Relaxed surfaces of Zr2Ni6Fe (C2/m)

Miller indices refer to the conventional cell with roughly a = 4.7 Å, b = 8.2 Å, c = 6.3 Å, beta = 107.5°. A slab's termination, or an adsorbate's site, needn't be the most stable one. Unless it was free, the lattice is the bulk crystal's, which may come from another functional.

A (20-1) slab (10 Fe, 60 Ni and 20 Zr atoms, net moment 38.6 μB), relaxed in r2SCAN:
90
Lattice="8.0483 0 0 0 12.1665 0 0 0 26.8683" pbc="T T F"
Ni 2.298 11.589 7.601
Ni 5.75 11.589 7.601
Fe 0 11.559 8.486
Fe 4.024 5.482 8.578
Zr 4.024 9.759 8.599
Ni 2.785 3.353 8.712
Ni 5.264 3.353 8.712
Zr 0 3.541 8.659
Ni 1.266 9.474 8.659
Ni 6.782 9.474 8.659
Zr 4.024 0.977 8.861
Zr 0 7.161 8.93
Ni 1.348 1.391 8.98
Ni 6.7 1.391 8.98
Ni 2.699 7.514 9.078
Ni 5.35 7.514 9.078
Ni 1.968 5.341 9.762
Ni 6.08 5.341 9.762
Ni 1.995 11.416 9.877
Ni 6.053 11.416 9.877
Ni 1.306 3.142 10.822
Ni 6.742 3.142 10.822
Ni 2.714 9.236 10.85
Ni 5.335 9.236 10.85
Zr 4.024 3.531 10.93
Zr 0 9.64 10.937
Fe 0 5.197 11.025
Fe 4.024 11.285 11.06
Zr 0 0.791 11.205
Zr 4.024 6.843 11.226
Ni 2.702 1.178 11.305
Ni 5.347 1.178 11.305
Ni 1.31 7.262 11.27
Ni 6.739 7.262 11.27
Ni 2.012 5.074 12.224
Ni 6.036 5.074 12.224
Ni 2.011 11.161 12.251
Ni 6.037 11.161 12.251
Ni 2.681 2.887 13.205
Ni 5.367 2.887 13.205
Ni 1.332 8.957 13.2
Ni 6.716 8.957 13.2
Zr 0 3.274 13.297
Zr 4.024 9.345 13.297
Fe 4.024 4.938 13.434
Fe 0 11.021 13.434
Zr 4.024 0.53 13.572
Zr 0 6.601 13.571
Ni 1.332 0.919 13.669
Ni 6.716 0.919 13.669
Ni 2.681 6.989 13.664
Ni 5.367 6.989 13.664
Ni 2.012 4.801 14.645
Ni 6.036 4.801 14.645
Ni 2.011 10.881 14.617
Ni 6.037 10.881 14.617
Ni 1.31 2.614 15.598
Ni 6.739 2.614 15.598
Zr 4.024 3.033 15.642
Ni 2.702 8.698 15.563
Ni 5.347 8.698 15.563
Zr 0 9.084 15.663
Fe 0 4.678 15.843
Fe 4.024 10.757 15.808
Zr 0 0.236 15.931
Zr 4.024 6.345 15.938
Ni 2.714 0.64 16.018
Ni 5.335 0.64 16.018
Ni 1.306 6.733 16.046
Ni 6.742 6.733 16.046
Ni 1.995 10.626 16.991
Ni 6.053 10.626 16.991
Ni 1.968 4.535 17.107
Ni 6.08 4.535 17.107
Ni 2.699 2.362 17.79
Ni 5.35 2.362 17.79
Zr 0 2.715 17.938
Ni 1.348 8.485 17.888
Ni 6.7 8.485 17.888
Zr 4.024 8.898 18.007
Ni 1.266 0.401 18.209
Ni 6.782 0.401 18.209
Zr 0 6.334 18.209
Ni 2.785 6.523 18.157
Ni 5.264 6.523 18.157
Zr 4.024 0.116 18.269
Fe 4.024 4.394 18.291
Fe 0 10.483 18.382
Ni 2.298 10.453 19.267
Ni 5.75 10.453 19.267

A (11-1) slab (3 Fe, 18 Ni and 6 Zr atoms, net moment 12.5 μB), relaxed in r2SCAN with the first 9 atoms held:
27
Lattice="4.6808 0 0 -1.5934 6.6082 0 0 0 25.2637" pbc="T T F"
Ni 3.388 3.834 11.257
Ni -0.102 1.668 11.481
Fe 2.238 1.668 11.481
Ni -0.504 6.111 11.704
Zr 0.996 4.046 12.712
Ni 3.38 0.056 12.949
Ni 3.358 2.503 13.359
Ni 3.335 4.95 13.77
Zr 1.038 0.959 14.007
Fe -1.49 6.544 7.612
Ni 1.135 2.209 7.719
Ni 2.49 0.104 7.845
Ni 1.818 4.502 8.079
Zr 3.465 2.449 8.946
Ni -0.429 5.003 9.143
Ni 1.101 0.823 9.604
Ni 1.096 3.287 10.051
Zr 1.91 5.922 10.255
Ni 0.933 5.483 15.003
Fe -0.18 3.367 15.262
Ni 2.165 3.35 15.285
Ni 3.366 1.158 15.417
Zr 3.174 5.672 16.481
Ni 0.913 1.692 16.623
Ni 0.913 4.14 17.197
Ni 0.825 6.534 17.257
Zr 3.237 2.456 17.598

A (110) slab (3 Fe, 18 Ni and 6 Zr atoms, net moment 12.1 μB), relaxed in r2SCAN with the first 9 atoms held:
27
Lattice="4.6808 0 0 0.849 6.2062 0 0 0 26.0605" pbc="T T F"
Ni 3.388 0.912 11.5
Zr 1.887 3.166 11.949
Ni 4.207 4.786 12.368
Zr 0.996 0.2 12.787
Ni 4.176 2.454 13.235
Ni 3.335 0.279 14.176
Fe 0.645 4.313 14.368
Ni 2.985 4.313 14.368
Ni 1.787 2.141 14.56
Ni 0.91 1.832 7.811
Zr 4.35 4.155 8.087
Ni 1.946 5.722 8.304
Zr 3.407 1.151 8.859
Ni 1.98 3.414 9.207
Ni 1.08 1.207 10.224
Ni 0.723 5.252 10.34
Fe 3.058 5.269 10.347
Ni 4.225 3.092 10.553
Ni 1.791 6.184 15.492
Zr 4.1 2.227 15.928
Ni 1.781 3.835 16.386
Zr 4.052 5.434 16.758
Ni 1.699 1.506 17.368
Ni 1.707 5.543 18.046
Ni 4.082 1.249 18.248
Ni 5.036 3.441 18.218
Fe 2.74 3.347 18.505

A (130) slab (10 Fe, 60 Ni and 20 Zr atoms, net moment 39.9 μB), relaxed in r2SCAN:
90
Lattice="8.2244 0 0 2.8993 12.188 0 0 0 26.5938" pbc="T T F"
Fe 11.111 12.158 7.51
Ni 3.875 0.121 7.645
Ni 7.59 2.221 8.465
Ni 4.863 2.262 8.499
Ni 6.375 8.365 8.514
Ni 6.167 0.203 8.625
Zr 2.034 1.826 8.617
Zr 3.418 7.993 8.599
Ni 8.943 8.38 8.594
Ni 7.7 6.288 8.696
Ni 10.452 10.318 8.894
Ni 6.375 4.196 8.994
Ni 8.979 4.209 8.969
Ni 7.768 10.37 8.962
Zr 5.031 10.736 9.019
Zr 3.584 4.586 9.061
Ni 1.569 6.407 9.65
Fe 5.632 6.412 9.657
Ni 8.267 0.34 9.799
Fe 4.187 0.344 9.851
Ni 2.228 8.633 10.727
Ni 4.937 8.607 10.67
Zr 6.223 2.135 10.792
Ni 0.769 2.539 10.771
Ni 3.519 2.536 10.764
Zr 7.642 8.223 10.773
Ni 3.612 6.562 10.921
Ni 2.138 0.479 11.002
Ni 2.188 4.534 11.231
Ni 4.991 4.527 11.241
Zr 7.73 4.936 11.206
Zr 9.19 11.021 11.238
Ni 3.654 10.619 11.26
Ni 6.409 10.616 11.273
Ni 5.677 6.726 12.094
Fe 9.795 6.718 12.073
Ni 4.225 0.629 12.182
Fe 8.335 0.632 12.16
Zr 3.621 8.525 13.04
Ni 6.389 8.934 13.045
Ni 9.144 8.927 13.005
Zr 2.171 2.433 13.097
Ni 4.94 2.842 13.061
Ni 7.699 2.832 13.05
Ni 6.309 0.785 13.331
Ni 7.768 6.87 13.263
Ni 6.378 4.823 13.544
Ni 9.137 4.814 13.533
Zr 3.681 5.223 13.497
Ni 10.587 10.909 13.549
Ni 7.832 10.916 13.589
Zr 5.13 11.318 13.554
Fe 5.741 7.023 14.434
Ni 9.851 7.027 14.412
Fe 4.282 0.937 14.521
Ni 8.399 0.93 14.5
Ni 2.342 9.227 15.32
Ni 5.097 9.225 15.334
Zr 6.347 2.719 15.388
Ni 0.861 3.128 15.353
Ni 3.665 3.121 15.363
Zr 7.785 8.822 15.356
Ni 3.714 7.176 15.592
Ni 2.24 1.094 15.673
Ni 2.333 5.119 15.83
Ni 5.083 5.116 15.823
Zr 7.853 5.52 15.802
Zr 9.334 11.62 15.82
Ni 3.814 11.236 15.924
Ni 6.524 11.211 15.867
Fe 9.889 7.311 16.743
Ni 5.809 7.315 16.795
Ni 4.283 1.248 16.944
Fe 8.444 1.243 16.937
Zr 2.268 3.07 17.533
Ni 5.098 3.446 17.625
Ni 7.701 3.459 17.6
Zr 3.721 9.107 17.575
Ni 9.208 9.473 17.632
Ni 6.523 9.526 17.7
Ni 6.377 1.368 17.897
Zr 3.818 5.829 17.977
Ni 7.909 7.452 17.969
Ni 8.032 11.463 18
Zr 5.334 11.851 17.995
Ni 6.486 5.434 18.129
Ni 9.214 5.393 18.095
Ni 10.601 11.478 18.08
Ni 1.977 7.535 18.949
Fe 5.865 7.685 19.084

A (100) slab (10 Fe, 60 Ni and 20 Zr atoms, net moment 38.9 μB), relaxed in r2SCAN:
90
Lattice="6.264 0 0 0 16.0966 0 0 0 26.5258" pbc="T T F"
Fe 0.282 16.09 7.452
Zr 1.796 3.995 8.218
Zr 1.79 12.101 8.231
Ni 1.944 6.839 8.35
Ni 2.012 1.263 8.353
Ni 1.94 9.266 8.355
Ni 2.011 14.826 8.359
Ni 5.989 1.936 8.64
Ni 5.978 6.207 8.679
Ni 5.975 9.899 8.693
Ni 5.987 14.154 8.652
Ni 3.692 2.695 9.307
Ni 3.634 5.41 9.315
Ni 3.63 10.691 9.333
Ni 3.689 13.398 9.323
Zr 4.154 16.093 9.3
Zr 4.096 8.052 9.353
Fe 5.613 4.07 9.633
Fe 5.611 12.029 9.655
Zr 0.994 16.094 10.35
Ni 1.366 2.737 10.362
Ni 1.36 5.315 10.375
Zr 0.988 8.051 10.381
Ni 1.358 10.785 10.395
Ni 1.363 13.358 10.38
Ni 5.349 2.045 10.944
Ni 5.336 6.038 10.953
Ni 5.334 10.066 10.97
Ni 5.347 14.046 10.959
Ni 3.034 1.327 11.526
Ni 3.033 14.769 11.539
Zr 3.4 4.03 11.609
Ni 3.02 6.725 11.567
Ni 3.019 9.374 11.58
Zr 3.395 12.067 11.633
Fe 4.998 8.051 12.126
Fe 5.012 16.094 12.085
Zr 0.329 4.026 12.584
Zr 0.322 12.072 12.617
Ni 0.73 1.33 12.673
Ni 0.726 6.716 12.692
Ni 0.722 9.382 12.707
Ni 0.727 14.765 12.688
Ni 4.68 2.006 13.249
Ni 4.678 6.036 13.263
Ni 4.676 10.067 13.277
Ni 4.678 14.085 13.263
Ni 2.37 2.69 13.819
Ni 2.366 5.356 13.834
Ni 2.365 13.404 13.837
Zr 2.77 0.001 13.909
Zr 2.763 8.047 13.942
Ni 2.361 10.743 13.852
Fe 4.358 4.022 14.4
Fe 4.344 12.075 14.441
Zr 5.961 0.005 14.893
Ni 0.073 2.698 14.946
Zr 5.956 8.042 14.917
Ni 0.072 5.348 14.959
Ni 0.058 10.745 14.999
Ni 0.059 13.4 14.987
Ni 4.022 2.007 15.556
Ni 4.02 6.035 15.572
Ni 4.007 10.027 15.582
Ni 4.009 14.123 15.566
Ni 1.734 1.287 16.131
Zr 2.104 4.021 16.145
Ni 1.728 14.811 16.146
Ni 1.732 6.757 16.151
Ni 1.726 9.336 16.164
Zr 2.098 12.075 16.176
Fe 3.745 0.044 16.871
Fe 3.743 8.002 16.893
Ni 5.725 1.382 17.193
Zr 5.26 4.021 17.172
Ni 5.722 6.662 17.21
Ni 5.664 9.378 17.219
Zr 5.202 12.076 17.226
Ni 5.667 14.771 17.203
Ni 3.381 2.173 17.832
Ni 3.378 5.866 17.847
Ni 3.367 10.136 17.886
Ni 3.369 14.015 17.874
Ni 1.152 2.806 18.171
Ni 1.148 5.234 18.176
Ni 1.08 10.809 18.172
Ni 1.081 13.344 18.167
Zr 1.296 8.078 18.308
Zr 1.302 16.068 18.294
Fe 2.81 12.079 19.074
